Relaxed structures from a DFT study of these cases:
- HfCl4 adsorbed on a full inhibitor layer of 3-hexyne (bound by hexyne + H* → C6H11*; 2.5 per nm²) on amorphous HfO2 with 6.7 OH per nm²
- the reaction O-H* + HfCl4 → O-HfCl3* + HCl at a full inhibitor layer of 3-hexyne (bound by hexyne + H* → C6H11*; 2.5 per nm²) on amorphous HfO2 with 6.7 OH per nm²
- the reaction HfCl4 → HfCl3* + Cl* at a full inhibitor layer of 3-hexyne (bound by hexyne + H* → C6H11*; 2.5 per nm²) on amorphous HfO2 with 6.7 OH per nm²
- the reaction O-[C6H11]* + HfCl4 → O-HfCl3* + [C6H11]Cl at a full inhibitor layer of 3-hexyne (bound by hexyne + H* → C6H11*; 2.5 per nm²) on amorphous HfO2 with 6.7 OH per nm²
- HfCl4 adsorbed on a full inhibitor layer of 3-hexyne (bound by hexyne + H* → C6H11*; 2.5 per nm²), less one molecule per cell, on amorphous HfO2 with 6.7 OH per nm²
- the reaction O-H* + HfCl4 → O-HfCl3* + HCl at a full inhibitor layer of 3-hexyne (bound by hexyne + H* → C6H11*; 2.5 per nm²), less one molecule per cell, on amorphous HfO2 with 6.7 OH per nm²
- the reaction O-[C6H11]* + HfCl4 → O-HfCl3* + [C6H11]Cl at a full inhibitor layer of 3-hexyne (bound by hexyne + H* → C6H11*; 2.5 per nm²), less one molecule per cell, on amorphous HfO2 with 6.7 OH per nm²

They can include metastable forms and reference structures, such as a clean host or a free molecule. Learned potentials proposed many of the starting structures, and made any amorphous part.

A slab (C12Cl4H34Hf29O63), relaxed in r2SCAN+rVV10 with the first 49 atoms held:
142
Lattice="11.0452 0 0 -0.3012 10.8186 0 0 0 30" pbc="T T F"
H 3.936 6.808 6
O 4.147 7.473 6.655
H 0.503 1.544 7.021
H 2.618 3.776 7.005
O 1.034 0.885 7.479
O 1.971 3.436 7.627
H 6.892 8.544 7.691
O 1.544 9.102 7.87
O 9.528 8.735 8.066
Hf 3.057 7.979 8.209
H 4.377 10.627 8.22
O 2.018 6.307 8.3
O 4.565 9.685 8.312
O 6.901 8.257 8.61
Hf -0.088 9.996 8.559
O 10.165 4.413 8.75
Hf 2.333 1.742 8.914
O 4.261 1.958 8.916
Hf 1.026 4.792 8.981
H 6.879 6.044 8.958
O 9.872 0.572 9.287
O 6.962 5.309 9.578
O 7.571 2.533 9.751
Hf 8.725 8.243 9.782
O 1.72 0.124 9.932
Hf 5.617 9.168 10.042
O 1.548 3.061 10.13
Hf 8.717 4.309 10.109
O 3.958 7.954 10.117
Hf 5.618 2.347 10.356
O 9.403 6.454 10.389
O 10.53 9.066 10.431
O 5.564 0.263 10.567
Hf 8.797 1.012 10.78
O 7.66 9.826 10.836
O 0.983 5.385 10.872
O 5.046 4.194 10.951
O 6.887 7.56 10.973
O 9.74 2.813 11.216
Hf 6.206 5.764 11.69
O 1.466 8.172 11.661
Hf 0.733 10.249 11.7
Hf -0.152 6.857 11.828
Hf 0.517 3.438 11.92
O 7.726 4.499 11.956
O 4.279 2.079 12.061
O 6.846 1.814 12.203
Hf 3.387 7.977 12.179
O 5.192 9.052 12.168
O 9.955 0.168 12.261
O 0.977 1.485 12.336
O 4.163 6.117 12.326
O 2.786 10.184 12.545
Hf 5.171 0.302 12.638
O 10.291 5.044 12.617
Hf 4.03 3.992 12.772
O 9.418 8.089 12.806
Hf 7.382 8.694 12.759
O 2.085 3.914 13.163
O 6.728 6.895 13.478
O 6.701 10.46 13.504
Hf 7.456 3.125 13.606
O 5.775 4.285 13.589
O 0.438 9.904 13.726
O 0.425 6.842 13.928
Hf 10.769 1.057 13.983
O -0.056 3.158 14.225
O 8.855 1.735 14.263
O 3.06 8.133 14.25
O 4.453 0.118 14.522
Hf 10.181 5.102 14.6
O 8.236 4.735 14.753
Hf 10.147 8.599 14.761
Hf 2.252 10.109 14.753
H 5.75 4.907 14.938
O 7.939 8.762 14.85
O 1.585 1.222 15.026
O 6.539 1.874 15.037
Hf 1.885 3.257 15.134
O 3.194 5.26 15.064
Hf 7.907 0.147 15.168
O 3.917 2.868 15.161
Hf 1.932 6.861 15.323
Hf 7.42 6.668 15.397
O 9.622 10.522 15.383
O 9.466 6.82 15.59
O 1.015 8.645 15.848
O 0.738 5.114 15.869
O 5.839 5.322 15.863
Hf 4.922 1.33 16.072
O 3.086 10.739 16.674
O 6.552 0.034 16.756
Hf 4.151 4.587 16.797
O 6.826 7.52 17.063
O 2.292 3.569 17.158
Cl 9.866 3.569 17.348
H 2.764 0.04 17.407
O 2.578 6.21 17.359
H 6.112 10.083 17.362
O 5.006 2.783 17.564
H 4.587 8.55 17.804
Hf 0.861 4.758 17.934
H 9.048 9.205 17.912
H 2.825 6.791 18.09
H 7.12 4.448 18.213
H 5.585 2.969 18.334
C 6.57 8.045 18.261
Cl 0.764 0.499 18.557
O 4.719 5.296 18.576
C 5.376 8.605 18.555
Cl 0.038 6.819 18.82
C 8.666 9.226 18.937
H 8.288 7.103 19.048
H 1.002 1.646 19.132
H 8.251 2.098 19.114
H 8.143 10.175 19.086
H 4.493 0.261 19.238
C 7.741 8.036 19.198
C 6.803 4.43 19.255
H 2.995 9.79 19.404
C 5.571 4.903 19.543
H 9.53 9.207 19.601
C 3.902 10.214 19.841
C 5.019 9.177 19.901
C 7.978 2.384 20.133
Cl 1.108 3.662 20.068
H 8.767 4.382 20.072
C 7.796 3.903 20.243
H 7.397 8.045 20.234
H 7.052 1.861 20.391
H 5.9 9.628 20.365
H 4.706 8.369 20.577
H 3.843 3.145 20.721
H 8.769 2.028 20.798
H 3.648 10.578 20.838
C 4.991 4.977 20.93
H 4.145 5.668 20.895
H 7.5 4.16 21.263
C 4.521 3.611 21.438
H 5.368 2.943 21.594
H 5.724 5.397 21.624
H 3.986 3.709 22.384

A slab (C12Cl3H33Hf29O63), relaxed in r2SCAN+rVV10 with the first 49 atoms held:
140
Lattice="11.0452 0 0 -0.3012 10.8186 0 0 0 30" pbc="T T F"
H 3.936 6.808 6
O 4.147 7.473 6.655
H 0.503 1.544 7.021
H 2.618 3.776 7.005
O 1.034 0.885 7.479
O 1.971 3.436 7.627
H 6.892 8.544 7.691
O 1.544 9.102 7.87
O 9.528 8.735 8.066
Hf 3.057 7.979 8.209
H 4.377 10.627 8.22
O 2.018 6.307 8.3
O 4.565 9.685 8.312
O 6.901 8.257 8.61
Hf -0.088 9.996 8.559
O 10.165 4.413 8.75
Hf 2.333 1.742 8.914
O 4.261 1.958 8.916
Hf 1.026 4.792 8.981
H 6.879 6.044 8.958
O 9.872 0.572 9.287
O 6.962 5.309 9.578
O 7.571 2.533 9.751
Hf 8.725 8.243 9.782
O 1.72 0.124 9.932
Hf 5.617 9.168 10.042
O 1.548 3.061 10.13
Hf 8.717 4.309 10.109
O 3.958 7.954 10.117
Hf 5.618 2.347 10.356
O 9.403 6.454 10.389
O 10.53 9.066 10.431
O 5.564 0.263 10.567
Hf 8.797 1.012 10.78
O 7.66 9.826 10.836
O 0.983 5.385 10.872
O 5.046 4.194 10.951
O 6.887 7.56 10.973
O 9.74 2.813 11.216
Hf 6.206 5.764 11.69
O 1.466 8.172 11.661
Hf 0.733 10.249 11.7
Hf -0.152 6.857 11.828
Hf 0.517 3.438 11.92
O 7.726 4.499 11.956
O 4.279 2.079 12.061
O 6.846 1.814 12.203
Hf 3.387 7.977 12.179
O 5.192 9.052 12.168
O 9.95 0.171 12.265
O 0.979 1.482 12.339
O 4.169 6.119 12.334
O 2.783 10.181 12.546
Hf 5.172 0.305 12.637
O 10.282 5.048 12.603
Hf 4.032 3.986 12.788
O 9.419 8.096 12.804
Hf 7.384 8.696 12.757
O 2.081 3.932 13.164
O 6.745 6.893 13.481
O 6.697 10.46 13.502
Hf 7.466 3.131 13.599
O 5.791 4.302 13.582
O 0.433 9.904 13.724
O 0.424 6.84 13.93
Hf 10.763 1.06 13.982
O -0.065 3.159 14.201
O 8.85 1.734 14.271
O 3.035 8.125 14.255
O 4.444 0.114 14.52
Hf 10.192 5.114 14.581
Hf 2.245 10.099 14.746
O 8.26 4.71 14.792
Hf 10.142 8.608 14.758
H 5.767 4.915 14.911
O 7.935 8.771 14.851
O 1.574 1.219 15.036
O 6.523 1.882 15.01
O 3.914 2.882 15.084
Hf 1.874 3.255 15.127
O 3.192 5.291 15.067
Hf 7.9 0.15 15.166
Hf 1.908 6.855 15.347
Hf 7.422 6.676 15.403
O 9.617 10.527 15.386
O 9.462 6.824 15.567
O 5.85 5.331 15.841
O 0.72 5.073 15.878
O 1.007 8.658 15.851
Hf 4.909 1.362 16.037
O 6.533 0.066 16.746
O 3.091 10.742 16.67
Hf 4.161 4.624 16.784
O 2.351 3.551 17.13
O 6.821 7.543 17.064
H 6.076 10.112 17.344
O 2.565 6.201 17.381
O 5.028 2.817 17.532
Cl 10.167 3.142 17.511
H 2.533 10.781 17.452
H 4.556 8.544 17.776
H 9.001 9.254 17.805
Hf 0.916 4.683 17.98
H 7.154 4.445 18.123
H 2.848 6.756 18.12
C 6.553 8.106 18.241
H 5.625 2.993 18.286
O 4.776 5.373 18.52
Cl 10.824 6.717 18.549
C 5.344 8.643 18.522
C 8.653 9.325 18.839
H 8.146 10.286 18.964
H 8.264 7.217 19.092
H 4.282 0.24 19.207
C 6.885 4.545 19.175
C 7.721 8.159 19.18
H 8.238 2.157 19.301
H 2.9 9.663 19.381
C 5.674 5.063 19.474
H 9.539 9.319 19.476
C 3.772 10.17 19.807
H 8.891 4.524 19.878
C 4.976 9.236 19.857
Cl 1.542 4.125 20.193
C 7.916 4.12 20.173
H 7.376 8.242 20.211
C 8.03 2.595 20.28
H 5.826 9.783 20.276
H 7.096 2.163 20.648
H 4.761 8.431 20.573
H 4.29 5.947 20.792
H 3.497 10.508 20.807
C 5.181 5.321 20.875
H 8.837 2.3 20.953
H 4.152 3.42 21.065
H 7.696 4.54 21.157
H 5.931 5.892 21.432
C 4.833 4.044 21.644
H 5.727 3.463 21.868
H 4.341 4.286 22.588

A slab (C12H34Hf28O63), relaxed in r2SCAN+rVV10 with the first 49 atoms held:
137
Lattice="11.0452 0 0 -0.3012 10.8186 0 0 0 30" pbc="T T F"
H 3.936 6.808 6
O 4.147 7.473 6.655
H 0.503 1.544 7.021
H 2.618 3.776 7.005
O 1.034 0.885 7.479
O 1.971 3.436 7.627
H 6.892 8.544 7.691
O 1.544 9.102 7.87
O 9.528 8.735 8.066
Hf 3.057 7.979 8.209
H 4.377 10.627 8.22
O 2.018 6.307 8.3
O 4.565 9.685 8.312
O 6.901 8.257 8.61
Hf -0.088 9.996 8.559
O 10.165 4.413 8.75
Hf 2.333 1.742 8.914
O 4.261 1.958 8.916
Hf 1.026 4.792 8.981
H 6.879 6.044 8.958
O 9.872 0.572 9.287
O 6.962 5.309 9.578
O 7.571 2.533 9.751
Hf 8.725 8.243 9.782
O 1.72 0.124 9.932
Hf 5.617 9.168 10.042
O 1.548 3.061 10.13
Hf 8.717 4.309 10.109
O 3.958 7.954 10.117
Hf 5.618 2.347 10.356
O 9.403 6.454 10.389
O 10.53 9.066 10.431
O 5.564 0.263 10.567
Hf 8.797 1.012 10.78
O 7.66 9.826 10.836
O 0.983 5.385 10.872
O 5.046 4.194 10.951
O 6.887 7.56 10.973
O 9.74 2.813 11.216
Hf 6.206 5.764 11.69
O 1.466 8.172 11.661
Hf 0.733 10.249 11.7
Hf -0.152 6.857 11.828
Hf 0.517 3.438 11.92
O 7.726 4.499 11.956
O 4.279 2.079 12.061
O 6.846 1.814 12.203
Hf 3.387 7.977 12.179
O 5.192 9.052 12.168
O 9.947 0.167 12.271
O 0.976 1.474 12.337
O 4.172 6.116 12.328
Hf 5.161 0.303 12.639
O 10.292 5.038 12.592
O 2.791 10.181 12.555
Hf 4.027 4.003 12.776
O 9.41 8.096 12.802
Hf 7.384 8.691 12.752
O 2.084 3.878 13.147
O 6.757 6.876 13.47
O 6.698 10.457 13.491
Hf 7.477 3.132 13.597
O 5.785 4.278 13.592
O 0.447 9.902 13.729
O 0.408 6.862 13.912
Hf 10.784 1.06 13.988
O -0.074 3.152 14.213
O 3.021 8.107 14.249
O 8.858 1.737 14.288
O 4.452 0.099 14.54
Hf 10.237 5.149 14.576
O 8.283 4.709 14.816
Hf 10.16 8.601 14.754
Hf 2.249 10.081 14.759
H 5.747 4.946 14.877
O 7.921 8.753 14.859
O 6.522 1.88 15.007
O 3.19 5.205 14.991
Hf 7.906 0.146 15.145
O 1.567 1.223 15.063
Hf 1.853 3.323 15.139
O 3.896 2.875 15.219
Hf 7.457 6.658 15.384
Hf 1.933 6.793 15.377
O 9.619 10.519 15.392
O 9.495 6.832 15.602
O 0.751 5.038 15.817
O 5.831 5.377 15.805
O 0.995 8.621 15.864
Hf 4.919 1.354 16.055
O 3.099 10.726 16.709
O 6.598 0.088 16.769
Hf 4.185 4.645 16.777
O 2.355 3.55 17.218
O 2.97 6.418 17.183
O 7.026 7.417 17.152
H 6.153 10.092 17.311
H 2.776 0.042 17.428
H 4.754 8.448 17.412
O 5.038 2.804 17.558
H 9.369 3.542 17.553
H 1.679 4.113 17.615
H 7.116 4.384 17.714
H 9.637 5.248 17.927
H 9.352 8.316 17.916
H 3.173 6.896 17.992
C 6.622 8.073 18.229
H 5.698 2.978 18.252
C 5.385 8.62 18.283
C 9.568 4.249 18.366
H 8.725 9.885 18.445
O 4.946 5.32 18.529
H 10.541 3.999 18.797
C 7.129 4.509 18.796
C 8.941 8.862 18.767
H 2.701 8.836 18.863
H 4.615 10.409 19.189
C 5.994 5.035 19.315
C 7.681 8.17 19.29
C 8.462 4.188 19.42
C 4.737 9.341 19.425
H 9.711 8.91 19.538
H 7.932 7.146 19.59
C 3.355 8.766 19.739
H 8.464 3.188 19.873
H 3.43 7.713 20.027
H 8.709 4.879 20.226
H 7.3 8.689 20.17
H 5.363 9.301 20.319
H 2.869 9.303 20.556
C 5.682 5.399 20.745
H 5.49 6.479 20.747
H 4.709 4.942 20.958
H 6.95 3.991 21.817
C 6.666 5.043 21.85
H 7.576 5.64 21.798
H 6.209 5.235 22.822

A slab (C12Cl4H34Hf29O63), relaxed in r2SCAN+rVV10 with the first 49 atoms held:
142
Lattice="11.0452 0 0 -0.3012 10.8186 0 0 0 30" pbc="T T F"
H 3.936 6.808 6
O 4.147 7.473 6.655
H 0.503 1.544 7.021
H 2.618 3.776 7.005
O 1.034 0.885 7.479
O 1.971 3.436 7.627
H 6.892 8.544 7.691
O 1.544 9.102 7.87
O 9.528 8.735 8.066
Hf 3.057 7.979 8.209
H 4.377 10.627 8.22
O 2.018 6.307 8.3
O 4.565 9.685 8.312
O 6.901 8.257 8.61
Hf -0.088 9.996 8.559
O 10.165 4.413 8.75
Hf 2.333 1.742 8.914
O 4.261 1.958 8.916
Hf 1.026 4.792 8.981
H 6.879 6.044 8.958
O 9.872 0.572 9.287
O 6.962 5.309 9.578
O 7.571 2.533 9.751
Hf 8.725 8.243 9.782
O 1.72 0.124 9.932
Hf 5.617 9.168 10.042
O 1.548 3.061 10.13
Hf 8.717 4.309 10.109
O 3.958 7.954 10.117
Hf 5.618 2.347 10.356
O 9.403 6.454 10.389
O 10.53 9.066 10.431
O 5.564 0.263 10.567
Hf 8.797 1.012 10.78
O 7.66 9.826 10.836
O 0.983 5.385 10.872
O 5.046 4.194 10.951
O 6.887 7.56 10.973
O 9.74 2.813 11.216
Hf 6.206 5.764 11.69
O 1.466 8.172 11.661
Hf 0.733 10.249 11.7
Hf -0.152 6.857 11.828
Hf 0.517 3.438 11.92
O 7.726 4.499 11.956
O 4.279 2.079 12.061
O 6.846 1.814 12.203
Hf 3.387 7.977 12.179
O 5.192 9.052 12.168
O 9.926 0.148 12.274
O 0.947 1.453 12.322
O 4.167 6.107 12.331
O 10.295 5.022 12.58
O 2.82 10.166 12.569
Hf 5.173 0.32 12.665
Hf 3.986 4.026 12.712
O 9.414 8.082 12.814
Hf 7.386 8.675 12.756
O 2.089 3.719 13.18
O 6.777 6.854 13.449
O 6.676 10.424 13.529
Hf 7.416 3.097 13.669
O 5.674 4.174 13.69
O 0.453 9.882 13.717
O 0.456 6.814 13.875
Hf 10.759 1.037 13.982
O 10.941 3.127 14.24
O 3.056 8.08 14.23
O 8.828 1.72 14.294
O 4.362 0.392 14.53
Hf 10.245 5.13 14.561
Hf 2.289 10.11 14.716
O 8.277 4.709 14.805
H 5.707 5.147 14.837
Hf 10.201 8.595 14.763
O 7.913 8.724 14.889
O 1.56 1.171 15.037
O 3.179 5.023 14.978
O 6.491 1.799 15.066
Hf 7.888 0.129 15.179
Hf 1.789 3.273 15.21
Hf 7.535 6.696 15.4
Hf 1.971 6.793 15.362
O 9.612 10.498 15.376
O 9.568 6.813 15.569
O 5.791 5.629 15.735
O 0.77 5.036 15.824
O 0.994 8.551 15.84
O 3.663 2.781 15.886
Hf 4.946 1.264 16.301
O 3.274 10.347 16.581
Hf 4.321 4.613 16.672
O 6.303 10.764 16.821
O 3.183 6.516 17.045
O 5.751 3.102 17.262
O 7.305 7.231 17.283
O 1.336 3.101 17.436
H 6.243 9.957 17.387
H 2.817 10.215 17.418
H 0.659 3.801 17.455
H 9.753 8.104 17.792
H 5.023 8.161 17.8
H 2.938 6.63 17.971
H 7.946 2.182 18.126
H 9.117 9.732 18.103
H 5.776 3.081 18.23
C 7.009 7.946 18.371
O 3.747 4.418 18.548
C 5.758 8.419 18.565
C 9.38 8.777 18.566
Cl 3.8 1.308 18.791
H 9.498 1.877 18.938
C 8.414 1.9 19.072
Hf 2.302 3.362 19.239
H 8.088 0.886 19.32
C 8.182 8.155 19.286
H 3.14 8.802 19.305
H 10.197 8.963 19.265
H 5.186 10.236 19.568
Cl 0.944 5.303 19.662
H 8.485 7.18 19.687
C 5.234 9.157 19.762
H 8.315 3.899 19.897
H 6.876 5.397 19.859
H 5.168 5.734 20.039
C 3.833 8.683 20.145
H 7.89 8.775 20.134
C 8.04 2.883 20.184
H 3.834 7.627 20.425
C 6.029 5.292 20.542
C 6.596 2.801 20.585
H 5.905 9.04 20.616
C 5.775 3.839 20.741
H 6.218 1.808 20.813
Cl 1.168 2.012 20.897
H 3.43 9.258 20.979
H 8.641 2.647 21.071
Cl 4.155 3.494 21.415
H 6.482 7.089 21.657
C 6.314 6.029 21.851
H 7.2 5.626 22.343
H 5.472 5.942 22.539

A slab (C6Cl3H23Hf29O63), relaxed in r2SCAN+rVV10 with the first 49 atoms held:
124
Lattice="11.0452 0 0 -0.3012 10.8186 0 0 0 30" pbc="T T F"
H 3.936 6.808 6
O 4.147 7.473 6.655
H 0.503 1.544 7.021
H 2.618 3.776 7.005
O 1.034 0.885 7.479
O 1.971 3.436 7.627
H 6.892 8.544 7.691
O 1.544 9.102 7.87
O 9.528 8.735 8.066
Hf 3.057 7.979 8.209
H 4.377 10.627 8.22
O 2.018 6.307 8.3
O 4.565 9.685 8.312
O 6.901 8.257 8.61
Hf -0.088 9.996 8.559
O 10.165 4.413 8.75
Hf 2.333 1.742 8.914
O 4.261 1.958 8.916
Hf 1.026 4.792 8.981
H 6.879 6.044 8.958
O 9.872 0.572 9.287
O 6.962 5.309 9.578
O 7.571 2.533 9.751
Hf 8.725 8.243 9.782
O 1.72 0.124 9.932
Hf 5.617 9.168 10.042
O 1.548 3.061 10.13
Hf 8.717 4.309 10.109
O 3.958 7.954 10.117
Hf 5.618 2.347 10.356
O 9.403 6.454 10.389
O 10.53 9.066 10.431
O 5.564 0.263 10.567
Hf 8.797 1.012 10.78
O 7.66 9.826 10.836
O 0.983 5.385 10.872
O 5.046 4.194 10.951
O 6.887 7.56 10.973
O 9.74 2.813 11.216
Hf 6.206 5.764 11.69
O 1.466 8.172 11.661
Hf 0.733 10.249 11.7
Hf -0.152 6.857 11.828
Hf 0.517 3.438 11.92
O 7.726 4.499 11.956
O 4.279 2.079 12.061
O 6.846 1.814 12.203
Hf 3.387 7.977 12.179
O 5.192 9.052 12.168
O 9.925 0.147 12.276
O 0.946 1.453 12.321
O 4.164 6.106 12.331
O 10.299 5.021 12.583
O 2.822 10.168 12.573
Hf 5.168 0.319 12.666
Hf 3.984 4.027 12.71
O 9.412 8.079 12.808
Hf 7.384 8.682 12.753
O 2.088 3.728 13.182
O 6.766 6.859 13.447
O 6.667 10.427 13.537
Hf 7.419 3.093 13.67
O 5.676 4.171 13.684
O 0.453 9.879 13.717
O 0.45 6.822 13.875
Hf 10.76 1.034 13.985
O 10.94 3.122 14.245
O 3.054 8.078 14.228
O 8.825 1.711 14.296
O 4.363 0.401 14.537
Hf 10.247 5.128 14.563
Hf 2.289 10.113 14.719
O 8.28 4.705 14.797
H 5.722 5.091 14.837
Hf 10.197 8.592 14.758
O 7.922 8.73 14.87
O 1.57 1.166 15.027
O 3.192 5.02 14.994
O 6.489 1.805 15.079
Hf 7.888 0.125 15.187
Hf 1.791 3.271 15.221
Hf 7.53 6.696 15.386
Hf 1.964 6.794 15.361
O 9.614 10.496 15.385
O 9.561 6.814 15.573
O 5.809 5.584 15.736
O 0.781 5.036 15.81
O 0.998 8.551 15.843
O 3.666 2.797 15.919
Hf 4.945 1.27 16.309
O 3.278 10.355 16.591
Hf 4.324 4.637 16.692
O 6.311 10.779 16.846
O 3.196 6.514 17.029
O 7.24 7.292 17.224
O 5.73 3.105 17.297
O 1.306 3.019 17.403
H 6.228 9.978 17.415
H 2.819 10.228 17.427
H 0.574 3.656 17.467
H 4.952 8.248 17.618
H 3.048 6.758 17.95
H 9.608 7.993 18.058
H 5.818 3.079 18.255
C 6.843 7.846 18.373
C 5.596 8.352 18.492
O 3.75 4.482 18.62
H 8.993 9.564 18.607
Cl 3.719 1.346 18.82
C 9.194 8.532 18.911
H 2.886 8.492 19.139
Hf 2.3 3.451 19.203
Cl 0.661 5.208 19.392
C 7.919 7.851 19.417
H 8.153 6.811 19.673
H 9.954 8.553 19.692
C 4.945 8.886 19.733
H 4.812 9.973 19.675
H 3.653 7.16 20.031
C 3.573 8.249 19.959
H 7.564 8.337 20.325
H 5.573 8.704 20.606
H 3.11 8.61 20.877
Cl 2.251 2.876 21.494

A molecule (C6ClH11), relaxed in r2SCAN+rVV10:
18
C6ClH11
H -1.705 -0.954 1.094
C -0.219 1.834 -1.965
C 0.172 1.509 -0.523
C -0.869 0.72 0.201
C -0.841 -0.559 0.567
C 0.285 -1.517 0.346
C 0.891 -2.001 1.665
H -0.362 0.919 -2.541
H 0.559 2.426 -2.449
H -1.149 2.402 -1.996
H 0.348 2.438 0.026
H 1.109 0.949 -0.509
H -0.099 -2.383 -0.206
H 1.061 -1.075 -0.281
H 0.129 -2.455 2.301
H 1.33 -1.168 2.217
H 1.67 -2.744 1.489
Cl -2.31 1.66 0.564
